Relaxed structures: Ia-3 In2O3(110) on I-43d Bi4Ge3O12(110)

1 cell of In2O3(110) on 1 of Bi4Ge3O12(110), with [1-11] along [1-1-1]; the film is strained by +3.1% and +3.1% in the plane and −2.6% along its normal. The learned potential PET-MAD placed the film on the substrate, for up to three pairs of terminations. DFT then relaxed up to 6 Å on each side of the interface, with the rest of the substrate held and the rest of the film rigid, and the same atoms of each slab alone.

The interface (20 Bi, 15 Ge, 48 In and 132 O atoms), relaxed in r2SCAN+rVV10:
215
Lattice="9.0655 0 0 -3.0218 8.5471 0 0 0 51.84" pbc="T T F"
Bi 5.073 5.189 6.715
O -1.287 8.081 6.689
O -0.347 1.881 6.934
O 3.769 3.574 6.913
O 3.972 7.096 7.2
Bi 0.608 7.351 7.321
O 4.489 0.717 7.588
Ge -0.754 3.341 7.645
O 6.662 3.804 7.672
O 0.282 4.64 8.037
Ge 3.784 2.236 8.055
Bi 0.719 0.427 8.244
O 2.104 2.038 8.552
O 4.859 5.429 8.828
Ge 3.72 6.842 8.919
O 2.05 6.434 9.191
O -0.496 7.616 9.173
O 4.614 2.66 9.569
Bi 1.54 4.257 9.832
O -0.164 2.74 10.083
Bi 6.154 4.168 10.087
O 4.165 7.857 10.266
Ge -0.712 6.901 10.755
O 6.664 6.498 10.94
Bi 5.021 0.708 11.023
O 0.082 5.369 11.032
O 6.562 2.21 11.424
O 4.602 4.797 11.455
Ge -0.755 2.137 11.64
O -0.094 8.079 11.88
O -0.094 0.56 12.04
Bi 5.039 7.126 12.25
O 2.07 4.037 12.281
O 3.974 1.998 12.45
Ge 3.777 3.739 12.565
O 2.927 8.455 12.85
O -0.559 3.107 13.09
Bi 2.017 0.704 13.491
Bi 0.507 4.978 13.491
O -2.07 7.381 13.891
O 4.438 4.181 14.131
Ge 2.266 8.013 14.416
O 2.463 6.272 14.531
Bi 6.55 2.853 14.731
O 0.559 8.31 14.7
O -1.605 4.833 14.941
O 1.416 3.806 15.101
Ge -2.266 6.41 15.341
O 6.138 0.467 15.581
O 5.092 6.508 15.741
O 1.605 1.161 15.982
Bi 3.528 4.99 15.951
O 8.114 2.276 16.151
Ge 0.755 2.671 16.266
O 5.485 3.441 16.551
O -1.417 6.919 16.791
Bi 3.013 0 17.192
Bi 7.546 0 17.192
O 3.116 6.919 17.592
O 0.952 3.441 17.832
Ge 5.288 2.671 18.117
O 3.581 2.276 18.232
O 6.138 1.161 18.401
Bi -1.004 4.99 18.432
O 0.559 6.508 18.642
O 1.605 0.467 18.802
Ge 2.25 6.419 19.055
O 6.009 3.839 19.193
O 2.949 4.827 19.334
Bi 2.038 2.866 19.635
O -2.063 6.278 19.794
O 5.064 8.169 19.804
Ge -2.261 8.005 19.962
O 0.071 4.439 20.335
O 2.485 7.266 20.575
Bi 4.96 5.06 20.706
Bi 6.501 0.617 20.959
O 4.11 3.05 21.028
O -0.499 1.94 21.445
O -1.626 8.34 21.573
Ge -0.699 3.659 21.675
O 6.635 4.032 21.863
O 4.265 0.573 22.269
Ge 3.806 2.255 22.549
Bi 0.318 7.254 22.522
O 2.111 2.476 22.838
O 4.574 5.54 23.007
O 3.998 8.38 23.006
Bi 0.63 1.035 23.241
O -0.322 4.155 23.344
O 4.87 2.865 23.798
Ge 3.687 6.813 23.767
Bi 6.602 4.459 24.033
O 1.959 6.379 24.009
O -0.874 8.095 24.08
O 4.465 7.133 25.351
In 1.146 4.956 25.535
O 6.926 2.892 25.643
O -0.885 5.632 25.622
In 7.124 0.747 25.827
In 4.298 2.694 25.775
O 2.276 3.159 25.809
O 0.164 0.826 25.894
O 4.996 0.778 25.95
In -1.665 7.581 25.957
O 2.113 6.144 27.05
O 4.899 4.195 27.116
In 7.233 4.377 27.215
In 1.235 2.056 27.339
O 2.453 0.138 27.411
In 4.297 6.287 27.376
O 0.252 3.999 27.48
O 6.5 6.489 27.629
In 1.551 8.216 27.665
O 3.813 8.361 27.77
In 1.537 5.067 28.899
O 0.232 1.014 28.99
O 2.394 2.974 29.039
O 6.791 3.311 28.982
O 4.893 1.24 29.244
In 4.516 3.37 29.169
In -1.513 7.712 29.152
O 3.695 5.482 29.308
O 0.698 7.063 29.311
In 7.149 1.133 29.394
O 0.489 4.376 30.624
O 6.753 6.299 30.569
In 1.084 2.166 30.654
O 3.54 8.106 30.822
O 2.118 0.246 30.943
In 7.362 4.177 30.883
In 1.319 8.45 30.883
O 5.172 3.977 31.143
In 4.576 6.188 31.11
O 7.972 2.055 31.197
In -1.492 7.219 32.41
O 4.959 1.265 32.468
O 1.957 2.851 32.461
O 0.777 7.124 32.546
In 7.149 0.67 32.631
In 1.135 4.985 32.631
O 3.271 5.361 32.712
O -1.152 5.05 32.8
O 5.417 7.35 32.792
In 4.117 3.254 32.851
In 4.143 0.083 34.149
O 8.18 1.907 34.064
O -1.16 8.454 34.118
O 5.405 4.335 34.317
In 1.319 2.04 34.378
In 4.34 6.315 34.377
O 3.276 8.295 34.439
In 7.56 3.997 34.606
O 0.777 4.172 34.638
O 3.523 2.174 34.692
In 7.585 0.827 35.905
O 3.262 5.279 35.962
O 5.41 7.267 36.041
O 0.767 7.578 35.956
In 4.555 3.411 36.125
In -1.519 7.643 36.126
O -1.161 5.503 36.208
O 0.679 1.229 36.295
O 6.745 2.815 36.287
In 1.107 5.408 36.346
O 6.533 0.102 37.614
O 3.731 2.026 37.559
In 4.106 6.44 37.644
O 0.518 3.833 37.812
In 7.363 4.177 37.872
O 5.14 4.519 37.933
In 1.319 8.45 37.872
In 1.554 1.914 38.1
O -0.872 8.25 38.133
O 1.928 6.328 38.187
In 4.551 2.945 39.399
O 6.821 2.85 39.536
O -1.084 5.538 39.458
O 4.979 7.124 39.45
In 7.178 0.711 39.621
In 1.105 4.944 39.62
O 0.25 1.088 39.702
O 4.892 0.776 39.789
O 2.396 3.077 39.782
In -1.927 7.528 39.84
O 2.092 6.193 41.045
O 4.872 4.2 41.079
In 7.154 4.366 41.111
O 2.393 0.049 41.324
In 4.32 6.311 41.313
In 1.328 2.018 41.352
O 0.244 3.996 41.409
In 1.515 8.252 41.558
O 6.542 6.455 41.709
O 3.791 8.434 41.653
O 6.779 3.255 42.849
O 0.248 0.929 42.949
In 1.492 5.068 42.897
O 2.395 2.997 42.99
In 4.528 3.393 43.113
O 4.94 1.248 43.182
O 3.634 5.49 43.178
In -1.471 7.704 43.206
O 0.667 7.059 43.277
In 7.167 1.098 43.431
In 0.999 2.212 44.542
O 0.464 4.314 44.589
O 6.795 6.348 44.629
In 7.375 4.177 44.691
In 1.338 8.463 44.704
O 2.375 0.543 44.845
In 4.715 6.224 44.785
O 3.41 7.944 44.837
O 5.208 4.16 45.046
O 7.992 2.133 45.12

The strained slab of Ia-3 In2O3(110) alone (48 In and 72 O atoms), relaxed in r2SCAN+rVV10:
120
Lattice="9.0655 0 0 -3.0218 8.5471 0 0 0 33.6" pbc="T T F"
O 4.925 7.208 7.004
O -0.826 5.738 7.071
O 6.702 2.779 7.197
O 2.463 3.231 7.235
O 4.968 0.694 7.273
In 7.227 0.697 7.342
O 0.263 0.98 7.327
In 4.543 2.711 7.294
In 1.077 4.879 7.305
In -2.032 7.517 7.454
O 2.146 6.181 8.511
In 7.187 4.345 8.577
O 4.88 4.224 8.671
O 2.419 0.057 8.816
In 1.354 2.008 8.801
In 4.338 6.318 8.853
O 0.247 3.943 8.996
In 1.518 8.251 9.095
O 6.558 6.39 9.23
O 3.757 8.39 9.274
In 1.575 5.095 10.434
O 0.263 1.007 10.466
O 2.41 2.992 10.505
O 6.821 3.32 10.451
In -1.473 7.696 10.63
O 4.868 1.256 10.707
In 4.543 3.389 10.665
O 3.692 5.512 10.799
O 0.732 7.077 10.781
In 7.166 1.163 10.867
In 1.102 2.178 12.136
O 0.507 4.388 12.107
O 6.771 6.311 12.051
O 3.558 8.118 12.304
O 2.136 0.258 12.426
In 7.38 4.189 12.365
In 1.337 8.462 12.365
O 5.189 3.989 12.625
In 4.594 6.2 12.592
O 7.99 2.067 12.68
O 1.975 2.863 13.943
In -1.474 7.231 13.892
O 4.977 1.277 13.95
O 0.795 7.136 14.029
In 7.167 0.682 14.113
In 1.152 4.997 14.113
O 3.289 5.373 14.195
In 4.135 3.266 14.333
O -1.134 5.062 14.282
O 5.435 7.362 14.275
O 8.198 1.919 15.546
In 4.161 0.095 15.631
O -1.142 8.466 15.601
O 5.423 4.347 15.799
In 1.337 2.052 15.86
In 4.357 6.327 15.86
O 3.294 8.307 15.921
In 7.578 4.009 16.088
O 0.795 4.184 16.12
O 3.541 2.186 16.174
In 7.603 0.839 17.387
O 3.28 5.291 17.445
O 0.785 7.59 17.438
O 5.428 7.279 17.524
In 4.572 3.423 17.607
In -1.502 7.655 17.608
O -1.143 5.515 17.69
O 0.697 1.241 17.777
O 6.763 2.827 17.769
In 1.125 5.42 17.829
O 3.749 2.038 19.041
O 6.551 0.114 19.096
In 4.124 6.452 19.126
O 0.536 3.845 19.294
In 7.381 4.189 19.355
O 5.158 4.531 19.415
In 1.337 8.462 19.355
In 1.572 1.926 19.582
O -0.854 8.262 19.615
O 1.946 6.34 19.669
In 4.569 2.957 20.881
O -1.067 5.55 20.94
O 4.997 7.136 20.932
O 6.839 2.862 21.018
In 7.196 0.723 21.103
In 1.123 4.956 21.102
O 0.267 1.1 21.184
O 4.91 0.788 21.271
O 2.413 3.089 21.264
In -1.909 7.54 21.323
O 2.109 6.205 22.527
O 4.89 4.212 22.561
In 7.172 4.378 22.594
O 2.411 0.061 22.806
In 1.346 2.03 22.834
In 4.338 6.323 22.796
O 0.262 4.008 22.891
In 1.533 8.264 23.04
O 3.809 8.446 23.135
O 6.56 6.467 23.191
O 6.797 3.267 24.332
O 0.266 0.941 24.431
In 1.51 5.08 24.38
O 2.413 3.009 24.472
In 4.545 3.405 24.595
O 4.958 1.26 24.664
O 3.651 5.502 24.661
In -1.453 7.716 24.688
O 0.685 7.071 24.759
In 7.185 1.11 24.914
In 1.017 2.224 26.024
O 0.482 4.326 26.072
O 6.813 6.361 26.111
In 7.393 4.189 26.173
In 1.356 8.475 26.186
O 2.393 0.555 26.327
In 4.733 6.236 26.268
O 3.428 7.956 26.319
O 5.226 4.171 26.528
O 8.009 2.145 26.603

The interface (20 Bi, 15 Ge, 48 In and 132 O atoms), relaxed in r2SCAN+rVV10:
215
Lattice="9.0655 0 0 -3.0218 8.5471 0 0 0 51.84" pbc="T T F"
O -1.287 8.081 6.735
Bi 5.073 5.189 6.761
O -0.347 1.881 6.981
O 3.769 3.574 6.959
O 3.972 7.096 7.246
Bi 0.608 7.351 7.368
O 4.489 0.717 7.634
Ge -0.754 3.341 7.691
O 6.662 3.804 7.719
Ge 3.784 2.236 8.102
O 0.282 4.64 8.084
Bi 0.719 0.427 8.29
O 2.104 2.038 8.599
O 4.859 5.429 8.875
Ge 3.72 6.842 8.965
O 2.05 6.434 9.238
O -0.496 7.616 9.22
O 4.614 2.66 9.616
Bi 1.54 4.257 9.879
O -0.164 2.74 10.129
Bi 6.154 4.168 10.133
O 4.165 7.857 10.312
Ge -0.712 6.901 10.801
O 6.664 6.498 10.987
Bi 5.021 0.708 11.069
O 0.082 5.369 11.079
O 6.562 2.21 11.471
O 4.602 4.797 11.502
Ge -0.755 2.137 11.686
O -0.094 8.079 11.927
O -0.094 0.56 12.086
O 2.07 4.037 12.327
Bi 5.039 7.126 12.296
O 3.974 1.998 12.496
Ge 3.777 3.739 12.612
O 2.927 8.455 12.897
O -0.559 3.107 13.136
Bi 2.017 0.704 13.537
Bi 0.507 4.978 13.537
O -2.07 7.381 13.937
O 4.438 4.181 14.177
Ge 2.266 8.013 14.462
O 2.463 6.272 14.578
O 0.559 8.31 14.747
Bi 6.55 2.853 14.777
O -1.605 4.833 14.987
O 1.416 3.806 15.147
Ge -2.266 6.41 15.387
O 6.138 0.467 15.628
O 5.092 6.508 15.787
O 1.605 1.161 16.028
Bi 3.528 4.99 15.997
O 8.114 2.276 16.197
Ge 0.755 2.671 16.313
O 5.485 3.441 16.598
O -1.417 6.919 16.837
Bi 3.013 0 17.238
Bi 7.546 0 17.238
O 3.116 6.919 17.638
O 0.952 3.441 17.878
Ge 5.288 2.671 18.163
O 3.581 2.276 18.279
O 6.138 1.161 18.448
Bi -1.004 4.99 18.479
O 0.559 6.508 18.688
O 1.605 0.467 18.848
Ge 2.254 6.407 19.096
O 5.989 3.81 19.281
O 2.942 4.811 19.367
Bi 2.024 2.854 19.672
O -2.033 6.283 19.889
O 5.097 8.165 19.863
Ge -2.228 8.014 20.034
O 0.071 4.419 20.368
O 2.506 7.252 20.616
Bi 4.949 5.061 20.776
Bi 6.543 0.602 21.005
O 3.937 3.111 21.22
O -0.431 1.932 21.529
O -1.52 8.438 21.602
Ge -0.704 3.643 21.714
O 6.647 4.077 21.901
O 4.297 0.536 22.328
Bi 0.367 7.198 22.555
Ge 3.896 2.211 22.709
O 4.144 8.319 22.933
O 4.671 5.531 23.065
Bi 0.689 0.952 23.362
O -0.305 4.141 23.37
O 2.382 2.28 23.585
O 5.157 2.786 23.786
Ge 3.773 6.822 23.799
O 2.03 6.441 24.032
Bi 6.641 4.509 24.081
O -1.04 7.794 24.102
O 4.581 7.211 25.344
O 5.167 0.631 25.724
In 1.402 5.07 25.675
In 4.505 2.669 25.764
O -0.683 5.494 25.807
O 6.749 2.978 25.928
O 3.49 4.542 25.892
O 0.308 0.766 26.049
In 7.242 0.761 25.963
In -1.754 7.331 26.032
O 0.713 3.614 27.239
In 4.1 6.15 27.232
In -1.428 4.238 27.434
O 1.848 6.306 27.418
O 3.552 2.007 27.457
O 6.261 6.126 27.518
In 1.481 8.421 27.566
In 1.432 1.643 27.709
O -0.645 8.111 27.668
O 3.799 8.277 27.791
O 6.525 2.986 28.866
In 1.491 4.806 28.985
O 3.788 4.97 28.992
O 0.216 0.548 29.197
In -1.768 7.113 29.237
In 4.276 2.848 29.277
O -0.676 5.142 29.274
O 4.862 0.744 29.537
In 7.13 0.892 29.499
O 2.039 2.754 29.573
In 7.106 4.055 30.759
O 1.837 5.85 30.809
O -0.659 8.15 30.816
O 6.259 6.161 30.895
In 1.071 1.471 30.978
In 4.123 5.786 30.979
O 7.946 2.067 31.141
O 4.946 3.652 31.148
O 3.765 7.925 31.061
In 1.497 8.021 31.2
O 1.894 2.856 32.412
O -0.907 4.779 32.468
In -1.502 6.989 32.497
In 7.328 0.705 32.726
O 5.107 1.048 32.665
In 1.285 4.978 32.726
O 0.485 0.362 32.786
In 4.071 2.967 32.953
O 3.476 5.178 32.986
O 0.675 7.1 33.04
In 1.074 1.936 34.253
O 6.69 6.304 34.304
O 3.688 7.89 34.311
O 7.87 2.031 34.389
In 7.513 4.17 34.474
In 1.498 8.485 34.474
O 3.23 1.805 34.636
O 5.376 3.794 34.556
O 0.733 4.105 34.643
In 4.53 5.901 34.694
O 0.468 7.248 35.907
In 7.526 0.525 35.992
O 0.741 0.7 35.962
In 4.308 2.84 36.221
O 3.242 4.82 36.16
In -1.738 7.115 36.221
O 5.372 0.86 36.282
In 1.087 5.158 36.449
O -1.195 4.983 36.481
O 5.124 6.981 36.535
In 1.062 8.328 37.748
O 7.88 1.577 37.799
O 5.385 3.876 37.806
O 3.237 1.888 37.885
In 1.101 1.512 37.969
In 4.093 5.744 37.968
O 0.743 3.652 38.051
O 1.902 6.34 38.13
O -1.097 7.926 38.138
In 7.54 3.747 38.19
O 4.916 7.129 39.402
O 5.136 0.506 39.457
In 4.541 2.715 39.487
In 7.329 0.705 39.715
In 1.285 4.978 39.715
O -0.936 5.322 39.655
O 3.507 4.635 39.776
In -1.972 7.24 39.943
O 0.454 0.905 39.976
O 6.719 2.827 40.03
In 4.091 6.224 41.211
O 3.639 2.03 41.283
O 0.675 3.596 41.306
O 1.794 6.317 41.378
In 1.465 8.452 41.415
In 7.539 4.21 41.452
O 6.256 6.066 41.616
O -0.669 8.055 41.579
O 3.746 8.378 41.629
In 1.52 1.611 41.651
O 3.704 4.91 42.812
O 6.506 2.908 42.859
In 1.464 4.769 42.995
O 0.194 0.457 43.093
In 4.286 2.837 43.229
O -0.66 5.127 43.272
In -1.726 7.075 43.283
O 4.832 0.742 43.408
In 7.135 0.861 43.502
O 2.097 2.699 43.573
In 6.981 4.037 44.639
In 4.15 5.764 44.742
In 1.028 1.398 44.792
O 1.897 5.756 44.821
O 6.255 6.05 44.776
In 1.471 7.783 44.799
O -0.613 8.299 44.846
O 3.622 7.853 44.906
O 8.189 2.258 45.003
O 4.873 3.723 45.083

The strained slab of Ia-3 In2O3(110) alone (48 In and 72 O atoms), relaxed in r2SCAN+rVV10:
120
Lattice="9.0655 0 0 -3.0218 8.5471 0 0 0 33.6" pbc="T T F"
O 4.941 7.214 7.004
O 5.187 0.703 7.079
In 4.689 2.763 7.338
O 3.389 4.477 7.272
O -0.671 5.635 7.272
In 7.348 0.714 7.431
In 1.314 5.005 7.426
O 6.764 2.89 7.512
O 0.426 0.849 7.552
In -2.052 7.294 7.587
In 4.121 6.183 8.689
O 0.652 3.6 8.842
O 3.608 2.033 8.941
In -1.489 4.246 8.917
O 1.895 6.335 8.935
In 1.481 8.479 9.008
O -0.647 8.082 9.13
In 1.471 1.606 9.226
O 6.267 6.018 9.178
O 3.733 8.338 9.272
O 6.52 2.999 10.415
O 3.768 4.974 10.467
In 1.496 4.791 10.561
O 0.221 0.534 10.716
In 4.299 2.851 10.804
O -0.645 5.135 10.8
In -1.713 7.105 10.766
O 4.848 0.741 11.042
In 7.131 0.905 11.005
O 2.071 2.732 11.078
In 7.117 4.067 12.278
O 1.848 5.862 12.329
O -0.647 8.162 12.336
O 6.27 6.173 12.415
In 1.082 1.483 12.498
In 4.135 5.798 12.499
O 3.776 7.938 12.581
O 7.958 2.079 12.661
O 4.958 3.664 12.668
In 1.508 8.033 12.72
O 1.906 2.868 13.932
O -0.896 4.791 13.988
In -1.491 7.001 14.017
In 7.34 0.717 14.246
O 5.119 1.061 14.185
In 1.296 4.99 14.246
O 0.497 0.374 14.306
In 4.083 2.979 14.473
O 3.487 5.191 14.506
O 0.687 7.112 14.56
In 1.086 1.948 15.773
O 6.702 6.316 15.823
O 3.7 7.902 15.831
O 7.881 2.043 15.909
In 7.524 4.182 15.994
In 1.51 8.497 15.994
O 5.387 3.806 16.076
O 3.241 1.817 16.155
O 0.745 4.117 16.163
In 4.542 5.913 16.214
O 0.479 7.26 17.427
In 7.537 0.537 17.512
O 0.753 0.713 17.482
In 4.319 2.852 17.741
O 3.254 4.832 17.68
In -1.726 7.127 17.741
O 5.383 0.872 17.802
O -1.184 4.995 18.001
In 1.099 5.17 17.969
O 5.136 6.993 18.055
O 7.892 1.589 19.319
O 5.397 3.888 19.326
In 1.073 8.34 19.268
O 3.248 1.9 19.404
In 1.113 1.524 19.489
In 4.104 5.756 19.488
O 0.755 3.664 19.571
In 7.552 3.759 19.709
O 1.914 6.352 19.65
O -1.086 7.938 19.658
O 4.927 7.141 20.922
O 5.148 0.518 20.977
In 4.553 2.727 21.007
In 7.34 0.717 21.235
In 1.296 4.99 21.235
O -0.925 5.334 21.175
O 3.519 4.648 21.296
O 0.465 0.917 21.496
In -1.961 7.253 21.463
O 6.73 2.839 21.55
In 4.103 6.237 22.731
O 3.65 2.042 22.803
O 0.686 3.608 22.826
O 1.805 6.329 22.898
In 1.476 8.464 22.935
In 7.55 4.223 22.971
O 6.267 6.078 23.136
O -0.657 8.068 23.099
O 3.758 8.39 23.149
In 1.531 1.623 23.171
O 3.716 4.922 24.332
O 6.518 2.92 24.379
In 1.476 4.781 24.515
O 0.205 0.469 24.613
In 4.297 2.849 24.749
O -0.648 5.139 24.792
In -1.715 7.087 24.802
O 4.844 0.754 24.928
In 7.147 0.873 25.022
O 2.108 2.711 25.093
In 6.992 4.049 26.158
In 1.039 1.41 26.312
O 1.908 5.768 26.341
In 4.161 5.776 26.262
O 6.267 6.062 26.296
In 1.482 7.795 26.319
O 3.634 7.866 26.425
O -0.601 8.311 26.366
O 8.2 2.27 26.523
O 4.884 3.735 26.603

The interface (20 Bi, 15 Ge, 48 In and 132 O atoms), relaxed in r2SCAN+rVV10:
215
Lattice="9.0655 0 0 -3.0218 8.5471 0 0 0 53.76" pbc="T T F"
O -0.522 5.05 7.389
Bi 6.123 1.476 7.929
O 4.325 2.734 7.902
O -0.042 2.118 8.275
Ge -0.662 3.753 8.498
Bi 0.481 6.662 8.82
O 6.802 3.193 9.068
O 4.332 8.471 9.206
O 4.68 0.608 9.324
Ge 3.792 2.171 9.45
O 0.114 4.721 9.825
O 2.119 2.22 9.87
O 5.021 5.793 9.93
Bi 0.384 0.941 9.985
O 2.286 6.306 9.991
Ge 3.891 7.072 10.195
O -0.602 7.506 10.483
O 4.424 2.897 10.926
Bi 5.996 4.375 11.155
Bi 1.683 4.272 11.31
O 0.12 2.567 11.566
O 3.914 7.711 11.847
Ge -0.724 6.911 12.146
Bi 5.073 0.734 12.439
O 6.667 6.494 12.38
O 0.231 5.469 12.467
O 6.624 2.236 12.635
O 4.579 4.805 12.837
Ge -0.755 2.137 13.053
O -0.094 8.079 13.293
O -0.094 0.56 13.453
O 2.07 4.037 13.693
Bi 5.039 7.126 13.663
O 3.974 1.998 13.863
Ge 3.777 3.739 13.978
O 2.927 8.455 14.263
O -0.559 3.107 14.503
Bi 2.017 0.704 14.903
Bi 0.507 4.978 14.903
O -2.07 7.381 15.304
O 4.438 4.181 15.544
Ge 2.266 8.013 15.829
O 2.463 6.272 15.944
Bi 6.55 2.853 16.144
O 0.559 8.31 16.113
O -1.605 4.833 16.354
O 1.416 3.806 16.514
Ge -2.266 6.41 16.754
O 6.138 0.467 16.994
O 5.092 6.508 17.154
O 1.605 1.161 17.395
Bi 3.528 4.99 17.364
O 8.114 2.276 17.564
Ge 0.755 2.671 17.679
O 5.485 3.441 17.964
O -1.417 6.919 18.204
Bi 3.013 0 18.604
Bi 7.546 0 18.604
O 3.116 6.919 19.005
O 0.952 3.441 19.245
Ge 5.288 2.671 19.529
O 3.581 2.276 19.645
O 6.138 1.161 19.814
Bi -1.004 4.99 19.845
O 0.559 6.508 20.055
O 1.605 0.467 20.214
Ge 2.267 6.465 20.492
O 5.876 3.836 20.701
O 2.871 4.91 21.033
O 5.072 8.241 20.982
Bi 2.011 2.842 21.083
Ge -2.286 8.009 21.337
O -2.001 6.269 21.383
O -0.204 3.804 21.763
O 2.31 7.626 21.814
Bi 6.515 0.769 22.168
Bi 5.126 4.838 22.469
O 1.354 0.348 22.715
O 3.926 3.029 22.927
O 6.616 3.763 23.529
Ge -0.722 3.898 23.454
O 4.673 8.22 23.641
O 5.095 0.698 24.136
Bi 0.579 7.338 24.148
O 0.115 5.171 24.3
Ge 4.186 2.132 24.448
O 2.523 6.49 24.499
O -0.254 2.534 24.606
Bi 0.491 0.468 24.653
O 2.581 1.571 25.042
Ge 4.037 7.26 24.994
O 5.324 6.084 25.101
Bi 2.337 4.29 25.431
O 4.435 3.427 25.622
O 0.217 7.468 26.281
O 3.895 8.268 26.381
O 0.342 0.945 26.943
In -0.505 2.924 26.883
In 5.406 4.986 26.91
O 3.134 5.551 26.995
O -1.523 4.716 27.056
In 2.46 0.967 27.183
O 1.588 3.3 27.24
In 2.147 7.591 27.364
O 4.46 1.067 27.475
In -0.947 6.274 28.441
O 5.87 6.437 28.534
In 8.459 0.01 28.647
O 7.636 2.168 28.602
O 4.688 3.818 28.608
In 2.519 4.452 28.795
O 1.172 6.285 28.854
O -1.208 8.382 28.904
In 5.528 1.822 29.052
O 3.368 8.243 29.064
O 1.463 3.116 30.139
In 5.509 4.992 30.239
O -1.292 5.113 30.224
O 4.189 0.702 30.493
In -0.748 2.966 30.505
In 2.213 7.278 30.543
O 3.327 5.31 30.586
O -0.174 0.829 30.711
In 2.057 0.988 30.719
O 6.115 2.881 30.849
In 2.032 4.198 32.024
O 5.828 5.994 32.075
O 3.333 8.293 32.081
In 5.062 1.614 32.244
In -0.951 5.929 32.245
O 1.185 6.305 32.16
O -1.309 8.069 32.327
O 2.872 2.21 32.406
O -0.128 3.796 32.414
In 5.488 8.164 32.465
O 5.886 2.999 33.677
O 3.084 4.923 33.733
In 2.489 7.132 33.763
O 0.033 1.192 33.931
In 2.254 0.848 33.991
In 5.276 5.122 33.991
O 4.477 0.506 34.052
In -1.003 3.111 34.219
O -1.598 5.322 34.252
O 4.667 7.244 34.306
In 5.066 2.08 35.518
O 1.616 6.448 35.569
O -1.386 8.034 35.576
In 8.512 0.081 35.739
O 2.796 2.175 35.655
In 2.439 4.314 35.739
O 0.302 3.937 35.821
O 7.221 1.948 35.901
O 4.725 4.249 35.908
In -0.544 6.045 35.959
O 4.733 0.844 37.227
O 4.459 7.392 37.173
In 2.452 0.669 37.257
O 7.234 4.964 37.425
O 0.298 1.004 37.547
In -0.766 2.984 37.486
In 2.254 7.259 37.487
O 2.796 5.127 37.746
In 5.079 5.302 37.714
O 0.05 7.124 37.8
In 5.053 8.472 39.014
O 2.806 1.72 39.064
O 0.311 4.02 39.071
In 5.093 1.656 39.234
O 7.228 2.031 39.15
In -0.981 5.888 39.233
O 4.735 3.795 39.316
O 5.894 6.484 39.396
O 2.894 8.069 39.403
In 2.466 3.891 39.455
O 0.062 0.649 40.723
O -0.158 7.273 40.667
In -0.533 2.859 40.752
O 3.055 5.466 40.92
In 2.255 0.848 40.981
O -1.567 4.779 41.042
In 5.276 5.122 40.981
O 4.445 1.048 41.241
In 2.019 7.384 41.208
O 1.645 2.97 41.296
O 7.631 2.174 42.549
In -0.983 6.368 42.477
O 4.666 3.74 42.572
O 5.785 6.461 42.644
In 8.478 0.049 42.681
In 2.465 4.354 42.717
O 3.323 8.199 42.844
In 5.511 1.755 42.916
O 1.182 6.209 42.882
O -1.328 8.521 42.895
O 1.432 3.052 44.124
O -1.37 5.054 44.077
In 5.456 4.913 44.26
O 4.185 0.601 44.358
In -0.788 2.981 44.495
O 3.332 5.27 44.537
In 2.265 7.219 44.548
O -0.242 0.885 44.674
In 2.061 1.004 44.768
O 6.088 2.843 44.838
In 1.907 4.181 45.904
In -0.924 5.907 46.008
O 1.181 6.194 46.041
In 5.019 1.542 46.057
O 5.888 5.899 46.087
In 5.462 7.927 46.064
O 3.379 8.442 46.111
O -1.452 7.997 46.171
O 3.115 2.401 46.269
O -0.201 3.866 46.348
